Relaxed point defects in ZrN2Zn (P3m1)

Each is one defect in a periodic cell, named by the atoms that it adds and removes. Nearby atoms may have rearranged, and its site needn't be the most stable one. Unless it was free, the lattice is the bulk crystal's, which may come from another functional.

One interstitial N atom (N37Zn18Zr18, charge +2, atomic moments summing to 0.7 μB), loosely relaxed in r2SCAN:
73
Lattice="9.8368 0 0 4.9184 8.5189 0 0 0 10.5486" pbc="T T T"
Zr 1.677 2.846 0.12
Zr 4.938 2.845 0.144
Zr 3.305 5.667 0.113
Zr 3.305 0.001 0.189
Zr 8.222 2.837 0.167
Zr 6.585 5.674 0.195
Zr 9.866 5.678 0.19
Zr 4.946 8.514 0.161
Zr 11.498 8.511 0.159
N 9.862 1.894 1.124
N 4.923 4.716 1.15
N 11.492 4.714 1.147
N 13.117 7.53 1.086
N 3.288 1.886 1.15
N 6.562 1.879 1.151
N 8.211 4.71 1.16
N 6.559 7.562 1.159
N 9.854 7.562 1.156
Zn 13.147 7.103 2.939
Zn 6.206 2.076 3.002
Zn 10.293 2.06 2.967
Zn 3.315 1.91 3.08
Zn 4.915 4.697 3.08
Zn 8.227 4.676 3.083
Zn 11.523 4.693 3.077
Zn 6.616 7.533 3.079
Zn 9.869 7.569 3.077
N 8.758 0.594 3.418
N 7.899 1.161 4.041
N 1.72 0.925 4.112
N 4.905 0.935 4.114
N 9.846 3.737 4.102
N 3.286 3.776 4.127
N 6.558 3.773 4.113
N 4.945 6.589 4.104
N 8.222 6.595 4.092
N 11.505 6.632 4.09
Zr 3.312 0.028 5.423
Zr 6.592 5.673 5.419
Zr 9.878 5.681 5.397
Zr 1.683 2.857 5.506
Zr 4.938 2.865 5.524
Zr 3.315 5.697 5.506
Zr 5.071 8.479 5.519
Zr 8.224 2.937 5.589
Zr 11.405 8.489 5.553
N 6.577 1.885 6.446
N 9.84 1.866 6.418
N 4.946 4.745 6.444
N 11.492 4.739 6.429
N 6.595 7.555 6.45
N 9.843 7.551 6.447
N 13.148 7.619 6.391
N 3.298 1.875 6.45
N 8.231 4.783 6.453
Zn 3.294 1.845 8.38
Zn 6.566 1.87 8.388
Zn 9.838 1.86 8.373
Zn 4.955 4.725 8.375
Zn 8.208 4.732 8.397
Zn 11.461 4.728 8.363
Zn 6.582 7.538 8.394
Zn 9.825 7.536 8.391
Zn 13.124 7.572 8.353
N 3.282 3.76 9.345
N 4.926 6.605 9.347
N 11.475 6.601 9.34
N 1.644 0.917 9.354
N 4.918 0.917 9.363
N 8.2 0.923 9.363
N 6.562 3.768 9.361
N 9.84 3.764 9.353
N 8.2 6.601 9.375

One interstitial N atom (N37Zn18Zr18, charge -2, atomic moments summing to 0.8 μB), loosely relaxed in r2SCAN:
73
Lattice="9.8368 0 0 4.9184 8.5189 0 0 0 10.5486" pbc="T T T"
Zr 3.32 0.014 0.096
Zr 6.58 0.018 0.128
Zr 1.671 2.862 0.105
Zr 8.233 2.87 0.109
Zr 3.306 5.694 0.131
Zr 6.604 5.693 0.092
Zr 4.948 2.856 0.243
Zr 9.869 5.696 0.233
Zr 0.041 0.02 0.611
N 3.28 1.892 1.143
N 9.859 2.063 1.094
N 8.2 4.733 1.145
N 6.729 7.496 1.075
N 6.58 1.896 1.155
N 4.933 4.747 1.154
N 11.499 4.734 1.152
N 13.015 7.514 1.154
N 9.851 7.582 1.152
N 0.103 0.018 2.873
Zn 9.885 2.038 3.03
Zn 6.713 7.486 3.015
Zn 3.308 1.915 3.087
Zn 6.503 1.887 3.099
Zn 4.886 4.69 3.098
Zn 8.145 4.689 3.094
Zn 11.518 4.717 3.103
Zn 13.015 7.516 3.091
Zn 9.845 7.611 3.101
N 4.885 0.943 4.106
N 3.261 3.766 4.11
N 6.523 3.767 4.107
N 9.812 3.771 4.075
N 8.171 6.606 4.069
N 11.446 6.61 4.092
N 7.955 1.006 4.234
N 1.817 1.081 4.205
N 4.833 6.379 4.239
Zr 0 0.001 5.081
Zr 4.895 2.841 5.438
Zr 9.816 5.676 5.419
Zr 3.248 0.016 5.501
Zr 6.576 0.015 5.54
Zr 8.175 2.793 5.492
Zr 11.461 2.821 5.521
Zr 6.507 5.688 5.496
Zr 13.125 5.697 5.547
N 9.814 1.838 6.399
N 8.184 4.729 6.416
N 11.412 4.735 6.444
N 9.795 7.535 6.436
N 6.494 7.589 6.387
N 13.137 7.59 6.432
N 3.278 1.894 6.488
N 6.504 1.906 6.493
N 4.901 4.688 6.497
Zn 8.257 4.753 8.331
Zn 6.457 7.637 8.339
Zn 9.842 1.77 8.35
Zn 3.324 1.913 8.392
Zn 6.538 1.912 8.397
Zn 4.927 4.697 8.401
Zn 11.441 4.762 8.363
Zn 9.854 7.516 8.354
Zn 13.232 7.637 8.369
N 9.838 3.796 9.329
N 8.217 6.611 9.32
N 1.639 0.94 9.391
N 4.935 0.942 9.355
N 8.21 0.936 9.409
N 3.288 3.791 9.361
N 6.553 3.774 9.356
N 4.921 6.63 9.4
N 11.476 6.62 9.354

One interstitial Zn atom (N36Zn19Zr18, charge +2), loosely relaxed in r2SCAN:
73
Lattice="9.8368 0 0 4.9184 8.5189 0 0 0 10.5486" pbc="T T T"
Zr 11.485 2.906 0.029
Zr 8.262 8.508 0.022
Zr 14.722 8.501 0.024
Zr 6.559 0.006 0.196
Zr 4.939 2.849 0.181
Zr 8.209 2.853 0.194
Zr 6.566 5.686 0.189
Zr 9.85 5.682 0.197
Zr 13.121 5.691 0.199
N 11.477 4.714 1.142
N 9.817 7.576 1.137
N 13.128 7.584 1.135
N 3.229 1.869 1.179
N 6.559 1.897 1.163
N 9.885 1.864 1.187
N 4.92 4.727 1.161
N 8.191 4.733 1.166
N 6.562 7.627 1.181
Zn 1.649 0.945 2.145
Zn 6.561 1.906 3.11
Zn 3.668 2.118 3.068
Zn 9.477 2.091 3.093
Zn 4.934 4.721 3.109
Zn 8.181 4.718 3.111
Zn 11.478 4.734 3.081
Zn 6.547 7.137 3.077
Zn 9.839 7.571 3.077
Zn 13.11 7.568 3.078
N 1.621 0.938 4.092
N 4.94 0.942 4.085
N 8.158 0.94 4.09
N 3.29 3.804 4.089
N 6.549 3.777 4.134
N 9.808 3.801 4.097
N 4.896 6.59 4.09
N 8.195 6.591 4.092
N 11.467 6.619 4.07
Zr 0.021 0.02 5.412
Zr 3.284 0.017 5.405
Zr 6.571 0.007 5.445
Zr 1.651 2.848 5.411
Zr 9.857 5.701 5.437
Zr 13.12 5.7 5.443
Zr 4.943 2.863 5.537
Zr 8.2 2.86 5.539
Zr 6.571 5.686 5.539
N 3.264 1.886 6.398
N 9.852 1.885 6.408
N 11.475 4.727 6.401
N 6.556 7.594 6.407
N 9.826 7.581 6.399
N 13.12 7.578 6.404
N 6.558 1.886 6.467
N 4.909 4.743 6.467
N 8.206 4.741 6.468
Zn 3.288 1.897 8.314
Zn 9.829 1.895 8.323
Zn 11.477 4.781 8.319
Zn 9.884 7.539 8.317
Zn 13.068 7.539 8.322
Zn 6.561 7.562 8.322
Zn 6.559 1.88 8.391
Zn 4.908 4.733 8.391
Zn 8.201 4.731 8.393
N 1.633 0.941 9.325
N 4.91 0.942 9.351
N 8.193 0.939 9.37
N 3.273 3.776 9.358
N 6.551 3.78 9.414
N 9.83 3.775 9.36
N 4.911 6.622 9.366
N 8.189 6.622 9.367
N 11.469 6.619 9.363

One interstitial Zr atom (N36Zn18Zr19, charge +4), loosely relaxed in r2SCAN:
73
Lattice="9.8368 0 0 4.9184 8.5189 0 0 0 10.5486" pbc="T T T"
Zr 4.978 2.841 0.031
Zr 11.421 2.844 0.027
Zr 13.123 5.776 0.005
Zr 8.199 8.506 0.1
Zr 8.203 2.857 0.23
Zr 6.575 5.711 0.231
Zr 9.828 5.712 0.241
Zr 6.563 0.032 0.268
Zr 9.837 0.03 0.266
N 3.273 1.993 1.125
N 6.522 1.926 1.183
N 9.859 1.922 1.184
N 4.876 4.732 1.207
N 8.187 4.748 1.218
N 11.508 4.731 1.211
N 6.586 7.606 1.214
N 9.794 7.606 1.218
N 13.108 7.557 1.168
Zn 3.279 3.998 2.143
Zr 3.266 1.51 3.111
Zn 6.647 1.874 3.106
Zn 9.742 1.86 3.11
Zn 5.425 4.9 3.06
Zn 10.974 4.878 3.074
Zn 13.114 7.507 3.095
Zn 8.196 4.69 3.163
Zn 6.561 7.438 3.155
Zn 9.822 7.436 3.158
N 3.269 3.405 4.024
N 1.614 0.817 4.147
N 8.181 0.868 4.118
N 6.577 3.705 4.15
N 4.91 6.546 4.114
N 11.457 6.541 4.125
N 4.907 0.814 4.158
N 9.79 3.701 4.153
N 8.184 6.561 4.206
Zr 3.282 5.659 5.442
Zr 4.943 2.784 5.539
Zr 8.201 2.788 5.51
Zr 4.906 8.459 5.481
Zr 11.492 8.46 5.472
Zr 1.62 2.781 5.553
Zr 6.573 5.619 5.578
Zr 9.831 5.618 5.58
Zr 8.205 8.391 5.735
N 4.878 4.661 6.43
N 11.501 4.658 6.436
N 13.112 7.463 6.442
N 3.272 1.833 6.474
N 6.557 1.805 6.454
N 9.824 1.803 6.459
N 8.19 4.656 6.516
N 6.508 7.496 6.523
N 9.877 7.492 6.529
Zn 4.922 4.741 8.35
Zn 9.781 1.848 8.379
Zn 3.277 1.912 8.377
Zn 6.602 1.852 8.376
Zn 8.191 4.729 8.439
Zn 11.455 4.751 8.356
Zn 6.485 7.572 8.437
Zn 9.893 7.571 8.442
Zn 13.112 7.654 8.363
N 3.264 3.803 9.34
N 1.616 0.947 9.392
N 8.186 0.944 9.41
N 4.92 0.95 9.387
N 6.55 3.798 9.394
N 9.82 3.796 9.403
N 4.909 6.625 9.391
N 8.186 6.632 9.444
N 11.465 6.627 9.402

N in place of one Zn atom (N37Zn17Zr18, charge +1), loosely relaxed in r2SCAN:
72
Lattice="9.8368 0 0 4.9184 8.5189 0 0 0 10.5486" pbc="T T T"
Zr 3.293 0.012 0.219
Zr 6.576 0.012 0.216
Zr 9.852 5.689 0.223
Zr 4.936 2.831 0.269
Zr 6.589 5.696 0.271
Zr 13.113 5.698 0.274
N 3.237 1.914 1.152
N 6.609 1.908 1.16
N 4.921 4.73 1.173
N 8.205 4.679 1.156
N 11.474 4.681 1.155
N 6.515 7.603 1.152
N 9.839 7.573 1.182
N 13.159 7.604 1.157
N 9.86 1.887 1.458
N 9.826 1.896 2.601
Zn 3.276 1.865 3.108
Zn 6.556 1.858 3.115
Zn 4.917 4.726 3.125
Zn 8.214 4.736 3.111
Zn 11.455 4.74 3.109
Zn 6.57 7.583 3.108
Zn 9.838 7.574 3.145
Zn 13.091 7.586 3.114
N 1.722 0.892 4.144
N 4.91 0.945 4.097
N 3.268 3.778 4.066
N 6.554 3.778 4.07
N 9.833 3.888 4.149
N 4.911 6.621 4.069
N 8.186 6.619 4.101
N 11.47 6.619 4.097
N 8.097 0.889 4.153
Zr 9.848 0.047 5.344
Zr 8.238 2.834 5.345
Zr 11.461 2.835 5.347
Zr 3.28 0.011 5.481
Zr 6.574 0.014 5.506
Zr 4.929 2.844 5.454
Zr 6.572 5.693 5.456
Zr 9.842 5.682 5.481
Zr 13.117 5.698 5.451
N 3.272 1.915 6.425
N 6.562 1.92 6.432
N 9.835 1.893 6.377
N 4.914 4.735 6.438
N 8.181 4.718 6.426
N 11.49 4.717 6.424
N 6.537 7.569 6.426
N 13.138 7.566 6.433
N 9.834 7.574 6.48
Zn 3.341 1.829 8.317
Zn 6.5 1.837 8.327
Zn 9.837 1.891 8.283
Zn 8.227 4.806 8.321
Zn 11.453 4.806 8.318
Zn 6.647 7.548 8.319
Zn 13.038 7.531 8.328
Zn 4.919 4.73 8.353
Zn 9.838 7.567 8.393
N 4.915 0.947 9.406
N 1.614 0.956 9.377
N 8.208 0.951 9.385
N 3.285 3.783 9.377
N 6.553 3.779 9.389
N 9.833 3.751 9.38
N 4.913 6.619 9.395
N 8.189 6.614 9.406
N 11.479 6.609 9.409
Zr 1.778 2.922 10.52
Zr 8.074 2.923 10.517
Zr 4.928 8.382 10.508

N in place of one Zn atom (N37Zn17Zr18, charge +3), loosely relaxed in r2SCAN:
72
Lattice="9.8368 0 0 4.9184 8.5189 0 0 0 10.5486" pbc="T T T"
Zr 8.103 2.9 0.06
Zr 3.293 0.004 0.223
Zr 6.583 0.005 0.224
Zr 4.943 2.829 0.212
Zr 6.595 5.679 0.209
Zr 9.852 5.678 0.227
Zr 3.283 5.685 0.296
N 3.262 1.911 1.154
N 6.59 1.901 1.171
N 4.932 4.722 1.173
N 8.2 4.693 1.171
N 11.473 4.679 1.163
N 6.523 7.573 1.15
N 9.839 7.568 1.178
N 13.159 7.595 1.164
N 9.991 1.804 1.601
N 10.502 1.501 2.618
Zn 3.619 2.097 3.02
Zn 6.53 7.158 3.013
Zn 6.623 1.891 3.111
Zn 4.932 4.709 3.112
Zn 8.218 4.661 3.109
Zn 11.406 4.736 3.099
Zn 9.824 7.573 3.115
Zn 13.065 7.619 3.1
N 1.24 1.16 3.592
N 4.846 0.943 4.113
N 3.238 3.788 4.091
N 6.524 3.782 4.106
N 4.881 6.632 4.093
N 11.442 6.627 4.109
N 8.144 6.665 4.119
N 8.075 0.885 4.189
N 9.813 3.901 4.195
Zr 8.21 2.84 5.376
Zr 13.103 5.695 5.39
Zr 6.548 0.034 5.471
Zr 4.915 2.857 5.532
Zr 11.428 2.973 5.477
Zr 6.551 5.689 5.53
Zr 9.807 5.681 5.458
Zr 8.278 8.48 5.528
Zr 14.613 8.504 5.477
N 3.203 1.898 6.389
N 9.841 1.882 6.373
N 6.51 7.63 6.384
N 6.536 1.907 6.457
N 8.165 4.73 6.452
N 4.873 4.754 6.462
N 11.465 4.755 6.455
N 9.776 7.606 6.502
N 13.089 7.564 6.459
Zn 3.315 1.809 8.311
Zn 9.838 1.89 8.303
Zn 6.652 7.576 8.308
Zn 6.531 1.832 8.363
Zn 4.891 4.736 8.382
Zn 8.236 4.765 8.36
Zn 11.468 4.807 8.368
Zn 13.041 7.518 8.372
Zn 9.837 7.567 8.427
N 1.619 0.946 9.385
N 4.91 0.945 9.396
N 8.228 0.948 9.407
N 9.841 3.731 9.405
N 3.275 3.775 9.375
N 6.589 3.755 9.413
N 4.913 6.616 9.388
N 8.188 6.613 9.391
N 11.472 6.613 9.408
Zr 1.777 2.911 10.542
Zr 4.929 8.381 10.53

N in place of one Zn atom (N37Zn17Zr18, charge -1), loosely relaxed in r2SCAN:
72
Lattice="9.8368 0 0 4.9184 8.5189 0 0 0 10.5486" pbc="T T T"
Zr 8.12 2.868 0.049
Zr 4.898 8.451 0.049
Zr 3.285 0.006 0.171
Zr 1.638 2.835 0.226
Zr 4.9 2.832 0.206
Zr 9.843 5.681 0.177
Zr 13.096 5.667 0.208
Zr 11.467 8.515 0.234
Zr 6.571 5.69 0.252
N 3.296 1.846 1.164
N 6.551 1.886 1.156
N 4.91 4.723 1.166
N 8.196 4.676 1.161
N 11.446 4.762 1.166
N 6.509 7.598 1.159
N 9.812 7.553 1.179
N 13.108 7.562 1.156
N 9.741 1.824 1.331
N 10.503 2.288 2.158
Zn 3.272 1.834 3.112
Zn 6.585 1.852 3.103
Zn 4.907 4.723 3.112
Zn 8.217 4.738 3.11
Zn 11.424 4.754 3.113
Zn 6.575 7.59 3.109
Zn 9.833 7.568 3.145
Zn 13.099 7.614 3.104
N 4.916 0.939 4.111
N 3.257 3.772 4.058
N 6.546 3.779 4.068
N 4.908 6.62 4.069
N 8.182 6.618 4.115
N 11.471 6.627 4.113
N 1.732 0.868 4.182
N 8.112 0.899 4.163
N 9.813 3.915 4.192
Zr 9.847 0.055 5.329
Zr 8.244 2.838 5.33
Zr 11.465 2.841 5.324
Zr 3.272 0.019 5.518
Zr 6.574 0.018 5.503
Zr 4.933 2.841 5.458
Zr 6.569 5.696 5.462
Zr 9.842 5.677 5.521
Zr 13.116 5.706 5.456
N 3.272 1.929 6.437
N 6.557 1.921 6.438
N 9.838 1.898 6.385
N 4.912 4.734 6.441
N 8.169 4.722 6.439
N 11.499 4.716 6.437
N 6.527 7.562 6.44
N 13.135 7.565 6.44
N 9.838 7.58 6.488
Zn 6.516 1.836 8.346
Zn 9.884 1.905 8.311
Zn 8.2 4.742 8.348
Zn 13.054 7.536 8.349
Zn 6.572 7.554 8.349
Zn 3.266 1.904 8.358
Zn 4.909 4.718 8.366
Zn 11.482 4.693 8.359
Zn 9.833 7.563 8.394
N 1.634 0.93 9.356
N 4.905 0.929 9.378
N 8.182 0.931 9.385
N 3.278 3.775 9.402
N 6.565 3.764 9.39
N 9.828 3.771 9.361
N 4.906 6.631 9.394
N 8.163 6.598 9.393
N 11.46 6.603 9.381

N in place of one Zn atom (N37Zn17Zr18, charge -3), loosely relaxed in r2SCAN:
72
Lattice="9.8368 0 0 4.9184 8.5189 0 0 0 10.5486" pbc="T T T"
Zr 8.182 2.874 0.092
Zr 6.565 0.044 0.184
Zr 4.901 2.871 0.156
Zr 6.563 5.713 0.173
Zr 9.836 5.702 0.185
Zr 13.12 5.711 0.182
Zr 3.28 0.033 0.25
Zr 9.853 0.099 0.318
Zr 11.416 2.825 0.289
N 6.518 1.894 1.14
N 4.899 4.751 1.15
N 8.182 4.773 1.139
N 3.411 1.881 1.186
N 9.564 2.067 1.22
N 11.458 4.755 1.179
N 6.63 7.481 1.188
N 9.841 7.574 1.186
N 13.097 7.587 1.185
N 10.658 1.459 1.742
Zn 3.201 1.827 3.105
Zn 6.585 1.838 3.073
Zn 4.915 4.728 3.085
Zn 8.247 4.728 3.075
Zn 11.426 4.725 3.111
Zn 6.577 7.639 3.111
Zn 9.826 7.576 3.146
Zn 13.089 7.606 3.119
N 4.91 0.931 4.131
N 3.263 3.766 4.066
N 6.552 3.775 4.052
N 4.915 6.623 4.074
N 8.193 6.617 4.135
N 11.47 6.612 4.114
N 8.109 0.886 4.174
N 9.832 3.873 4.176
N 1.746 0.863 4.285
Zr 8.241 2.824 5.305
Zr 9.854 0.044 5.36
Zr 4.93 2.832 5.437
Zr 11.462 2.821 5.352
Zr 6.577 0.017 5.523
Zr 6.579 5.694 5.451
Zr 9.844 5.67 5.51
Zr 13.112 5.694 5.468
Zr 3.277 0.016 5.574
N 6.556 1.919 6.424
N 9.823 1.896 6.4
N 4.914 4.727 6.417
N 8.174 4.71 6.422
N 11.498 4.714 6.442
N 13.135 7.552 6.446
N 3.289 1.929 6.473
N 6.529 7.54 6.477
N 9.856 7.556 6.502
Zn 6.521 1.907 8.347
Zn 9.824 1.899 8.345
Zn 8.175 4.749 8.346
Zn 3.235 1.922 8.403
Zn 4.91 4.736 8.354
Zn 11.471 4.707 8.377
Zn 6.503 7.587 8.41
Zn 9.823 7.575 8.42
Zn 13.132 7.584 8.38
N 8.156 0.936 9.341
N 6.52 3.788 9.31
N 9.819 3.812 9.325
N 4.891 0.939 9.368
N 1.586 0.962 9.405
N 3.254 3.789 9.391
N 4.886 6.63 9.383
N 8.175 6.629 9.361
N 11.464 6.618 9.386

N in place of one Zn atom (N37Zn17Zr18, charge -5), loosely relaxed in r2SCAN:
72
Lattice="9.8368 0 0 4.9184 8.5189 0 0 0 10.5486" pbc="T T T"
Zr 8.238 2.84 0.125
Zr 3.302 0.015 0.196
Zr 6.614 0.044 0.2
Zr 9.864 0.181 0.249
Zr 11.345 2.762 0.233
Zr 4.906 2.861 0.166
Zr 9.861 5.647 0.198
Zr 3.301 5.706 0.169
Zr 6.58 5.726 0.182
N 3.382 1.859 1.164
N 6.476 1.903 1.163
N 4.908 4.749 1.152
N 8.154 4.809 1.172
N 11.466 4.774 1.194
N 6.641 7.51 1.183
N 9.833 7.574 1.184
N 13.075 7.569 1.2
N 9.507 2.104 1.411
N 10.597 1.471 1.813
Zn 3.174 1.833 3.071
Zn 6.582 1.833 3.074
Zn 4.908 4.731 3.077
Zn 8.25 4.737 3.081
Zn 11.401 4.728 3.101
Zn 9.811 7.578 3.118
Zn 13.074 7.625 3.109
Zn 6.545 7.667 3.09
N 4.905 0.929 4.133
N 3.264 3.77 4.064
N 6.548 3.779 4.064
N 4.911 6.629 4.076
N 8.191 6.622 4.148
N 11.464 6.621 4.132
N 8.104 0.889 4.19
N 9.828 3.876 4.194
N 1.75 0.867 4.293
Zr 8.251 2.818 5.321
Zr 0.024 0.038 5.371
Zr 1.632 2.814 5.352
Zr 4.941 2.823 5.432
Zr 6.59 5.688 5.447
Zr 6.582 0.011 5.532
Zr 9.855 5.665 5.523
Zr 13.119 5.688 5.457
Zr 3.288 0.014 5.558
N 6.557 1.92 6.431
N 9.825 1.898 6.416
N 4.913 4.724 6.402
N 8.173 4.714 6.429
N 11.504 4.719 6.444
N 13.133 7.551 6.446
N 3.293 1.928 6.456
N 6.533 7.54 6.463
N 9.855 7.557 6.509
Zn 3.246 1.941 8.393
Zn 6.522 1.911 8.366
Zn 9.82 1.902 8.378
Zn 4.91 4.732 8.354
Zn 8.157 4.741 8.365
Zn 11.488 4.711 8.384
Zn 6.49 7.571 8.404
Zn 9.836 7.567 8.438
Zn 13.128 7.569 8.386
N 1.665 0.936 9.33
N 4.905 0.946 9.345
N 8.149 0.924 9.308
N 3.278 3.797 9.349
N 6.524 3.787 9.298
N 9.829 3.831 9.303
N 4.887 6.609 9.339
N 8.168 6.616 9.342
N 11.479 6.615 9.37

N in place of one Zn atom (N37Zn17Zr18, charge +2, atomic moments summing to 0.7 μB), loosely relaxed in r2SCAN:
72
Lattice="9.8368 0 0 4.9184 8.5189 0 0 0 10.5486" pbc="T T T"
Zr 1.769 2.876 0.043
Zr 4.96 8.399 0.036
Zr 8.157 2.865 0.122
Zr 4.966 2.807 0.2
Zr 6.611 5.657 0.205
Zr 9.875 5.66 0.221
Zr 8.241 8.5 0.206
Zr 11.52 8.506 0.214
Zr 3.308 5.667 0.273
N 3.293 1.878 1.143
N 6.567 7.541 1.136
N 6.604 1.872 1.176
N 4.944 4.698 1.169
N 8.225 4.681 1.181
N 11.495 4.674 1.17
N 9.859 7.547 1.179
N 13.161 7.567 1.168
N 10.046 1.698 1.504
N 10.432 1.728 2.687
Zn 3.527 2.07 3.028
Zn 6.506 7.405 3.048
Zn 6.578 1.896 3.111
Zn 4.922 4.736 3.108
Zn 8.193 4.724 3.118
Zn 11.384 4.747 3.104
Zn 9.811 7.576 3.12
Zn 13.042 7.631 3.102
N 1.245 1.072 3.541
N 4.829 0.957 4.11
N 3.216 3.79 4.082
N 6.511 3.793 4.102
N 4.864 6.638 4.083
N 11.426 6.639 4.121
N 8.124 6.682 4.119
N 8.043 0.905 4.186
N 9.782 3.934 4.208
Zr 9.702 0.022 5.429
Zr 8.192 2.864 5.374
Zr 13.093 5.709 5.391
Zr 6.544 0.044 5.49
Zr 4.895 2.872 5.523
Zr 11.41 2.954 5.452
Zr 6.534 5.716 5.499
Zr 9.804 5.682 5.491
Zr 8.262 8.493 5.517
N 3.189 1.911 6.39
N 9.815 1.896 6.382
N 6.488 7.645 6.381
N 6.517 1.928 6.459
N 8.139 4.747 6.453
N 4.862 4.767 6.451
N 11.458 4.751 6.452
N 9.756 7.619 6.5
N 13.095 7.582 6.45
Zn 3.313 1.813 8.316
Zn 9.848 1.865 8.316
Zn 6.635 7.557 8.311
Zn 6.571 1.843 8.371
Zn 4.915 4.732 8.373
Zn 8.23 4.722 8.368
Zn 11.492 4.753 8.372
Zn 9.848 7.543 8.424
Zn 13.088 7.505 8.372
N 1.639 0.922 9.377
N 4.93 0.924 9.387
N 8.238 0.924 9.41
N 3.289 3.749 9.378
N 6.61 3.733 9.422
N 9.855 3.713 9.409
N 4.932 6.592 9.39
N 8.209 6.588 9.383
N 11.491 6.591 9.398

N in place of one Zn atom (N37Zn17Zr18, charge -2, atomic moments summing to 0.7 μB), loosely relaxed in r2SCAN:
72
Lattice="9.8368 0 0 4.9184 8.5189 0 0 0 10.5486" pbc="T T T"
Zr 8.15 2.891 0.047
Zr 3.287 0.028 0.225
Zr 6.558 0.046 0.19
Zr 4.901 2.868 0.176
Zr 6.559 5.712 0.192
Zr 9.827 5.707 0.191
Zr 13.118 5.709 0.18
Zr 9.831 0.033 0.308
Zr 11.458 2.869 0.289
N 6.533 1.907 1.14
N 8.177 4.75 1.14
N 3.383 1.882 1.178
N 9.575 2.054 1.217
N 4.897 4.749 1.153
N 11.458 4.754 1.182
N 6.616 7.499 1.181
N 9.837 7.576 1.185
N 13.096 7.585 1.188
N 10.603 1.475 1.769
Zn 3.253 1.831 3.111
Zn 6.586 1.842 3.081
Zn 4.916 4.726 3.093
Zn 8.237 4.722 3.084
Zn 11.434 4.73 3.12
Zn 6.592 7.612 3.115
Zn 9.833 7.571 3.147
Zn 13.087 7.597 3.129
N 4.916 0.932 4.123
N 3.268 3.77 4.069
N 6.551 3.774 4.058
N 4.915 6.619 4.075
N 8.194 6.614 4.128
N 11.472 6.613 4.11
N 1.746 0.87 4.232
N 8.111 0.887 4.168
N 9.831 3.874 4.168
Zr 9.851 0.046 5.347
Zr 8.247 2.827 5.311
Zr 11.458 2.829 5.343
Zr 4.932 2.835 5.446
Zr 6.58 0.019 5.518
Zr 6.578 5.695 5.455
Zr 9.845 5.669 5.503
Zr 13.117 5.696 5.473
Zr 3.28 0.015 5.556
N 6.56 1.919 6.425
N 9.832 1.892 6.398
N 4.916 4.729 6.432
N 8.176 4.712 6.42
N 11.499 4.714 6.442
N 13.139 7.557 6.445
N 3.28 1.925 6.464
N 6.533 7.552 6.468
N 9.852 7.561 6.494
Zn 6.502 1.89 8.339
Zn 9.836 1.891 8.34
Zn 8.184 4.773 8.334
Zn 3.225 1.911 8.391
Zn 4.913 4.735 8.363
Zn 11.463 4.71 8.372
Zn 6.509 7.595 8.398
Zn 9.831 7.57 8.409
Zn 13.125 7.587 8.374
N 6.528 3.787 9.325
N 9.821 3.798 9.341
N 4.891 0.939 9.373
N 8.163 0.94 9.354
N 1.581 0.963 9.435
N 3.242 3.783 9.409
N 4.887 6.643 9.403
N 8.176 6.628 9.371
N 11.462 6.617 9.393

N in place of one Zn atom (N37Zn17Zr18, charge -4, atomic moments summing to 0.7 μB), loosely relaxed in r2SCAN:
72
Lattice="9.8368 0 0 4.9184 8.5189 0 0 0 10.5486" pbc="T T T"
Zr 8.211 2.857 0.117
Zr 3.294 0.023 0.216
Zr 6.592 0.039 0.195
Zr 4.905 2.865 0.158
Zr 3.295 5.707 0.174
Zr 6.573 5.72 0.177
Zr 9.856 5.677 0.194
Zr 9.865 0.141 0.276
Zr 11.379 2.784 0.255
N 4.907 4.749 1.148
N 3.401 1.867 1.174
N 6.498 1.9 1.152
N 8.17 4.793 1.158
N 11.455 4.762 1.188
N 6.645 7.493 1.188
N 9.835 7.572 1.188
N 13.08 7.578 1.195
N 9.53 2.09 1.332
N 10.623 1.467 1.788
Zn 3.185 1.832 3.086
Zn 6.584 1.835 3.072
Zn 4.912 4.73 3.076
Zn 8.248 4.735 3.079
Zn 11.407 4.727 3.105
Zn 9.817 7.578 3.132
Zn 13.078 7.619 3.113
Zn 6.559 7.657 3.099
N 4.905 0.931 4.133
N 3.261 3.77 4.063
N 6.548 3.778 4.057
N 4.911 6.625 4.074
N 8.191 6.621 4.144
N 11.463 6.617 4.126
N 8.104 0.889 4.186
N 9.827 3.877 4.19
N 1.745 0.866 4.292
Zr 8.241 2.825 5.312
Zr 0.02 0.034 5.367
Zr 1.631 2.82 5.352
Zr 4.934 2.831 5.433
Zr 6.582 5.691 5.448
Zr 6.576 0.013 5.526
Zr 9.847 5.669 5.518
Zr 13.114 5.691 5.459
Zr 3.28 0.014 5.566
N 6.554 1.918 6.426
N 9.823 1.895 6.405
N 4.912 4.726 6.409
N 8.172 4.714 6.427
N 11.5 4.717 6.444
N 13.132 7.55 6.446
N 3.292 1.928 6.462
N 6.532 7.537 6.471
N 9.854 7.558 6.507
Zn 3.245 1.934 8.396
Zn 6.524 1.91 8.357
Zn 9.823 1.898 8.36
Zn 4.911 4.735 8.355
Zn 8.165 4.743 8.359
Zn 11.481 4.706 8.382
Zn 6.5 7.578 8.409
Zn 9.83 7.573 8.43
Zn 13.13 7.577 8.384
N 8.156 0.935 9.322
N 6.524 3.787 9.303
N 9.823 3.816 9.315
N 4.902 0.944 9.352
N 1.637 0.951 9.358
N 3.27 3.793 9.367
N 4.888 6.617 9.355
N 8.174 6.621 9.351
N 11.472 6.616 9.374
